Relaxed point defects in Ba3PdCd3 (Imm2)

Each is one defect in a periodic cell, named by the atoms that it adds and removes. Nearby atoms may have rearranged, and its site needn't be the most stable one. Unless it was free, the lattice is the bulk crystal's, which may come from another functional.

One Cd vacancy (Ba24Cd23Pd8), relaxed in r2SCAN:
55
Lattice="0 10.1251 0 -9.3223 -15.1877 0 -18.6446 -30.3753 21.1745" pbc="T T T"
Ba -6.955 -10.125 0.042
Ba -6.999 -5.063 0.003
Ba -2.323 0 0.003
Ba -2.367 5.063 0.042
Pd -9.322 -12.669 1.441
Pd -9.322 -7.581 1.441
Pd -4.661 -7.594 1.438
Pd -4.661 -2.531 1.438
Cd -9.322 -15.188 2.678
Cd -9.322 -10.125 2.683
Cd -4.688 -5.063 2.692
Cd -4.634 0 2.692
Ba -11.652 -17.727 3.585
Ba -11.652 -12.648 3.585
Ba -6.993 -7.602 3.585
Ba -6.993 -2.523 3.585
Ba -13.985 -20.25 6.55
Ba -13.982 -15.188 6.55
Ba -9.322 -15.188 6.562
Ba -9.322 -10.125 6.563
Cd -11.659 -17.72 7.641
Cd -11.659 -12.655 7.641
Cd -6.986 -7.595 7.641
Cd -6.986 -2.53 7.641
Cd -16.3 -25.313 9.279
Cd -16.317 -20.25 9.279
Cd -11.65 -15.188 9.279
Cd -11.667 -10.125 9.279
Ba -18.645 -27.825 10.618
Ba -18.645 -22.8 10.618
Ba -13.983 -22.782 10.625
Ba -13.983 -17.719 10.625
Pd -16.32 -25.313 12.025
Pd -16.313 -20.25 12.015
Pd -11.654 -15.188 12.015
Pd -11.647 -10.125 12.025
Cd -20.976 -32.906 13.296
Cd -20.976 -27.844 13.296
Cd -16.313 -22.781 13.296
Cd -16.313 -17.719 13.296
Ba -18.645 -30.375 14.06
Ba -18.645 -25.313 14.193
Ba -13.977 -20.25 14.177
Ba -13.99 -15.188 14.177
Ba -20.985 -32.888 17.172
Ba -20.985 -27.863 17.172
Ba -16.304 -22.763 17.172
Ba -16.304 -17.738 17.172
Cd -23.256 -35.438 18.229
Cd -23.356 -30.375 18.229
Cd -18.645 -25.313 18.163
Cd -23.306 -37.969 19.871
Cd -23.306 -32.907 19.871
Cd -18.645 -27.802 19.9
Cd -18.645 -22.824 19.9
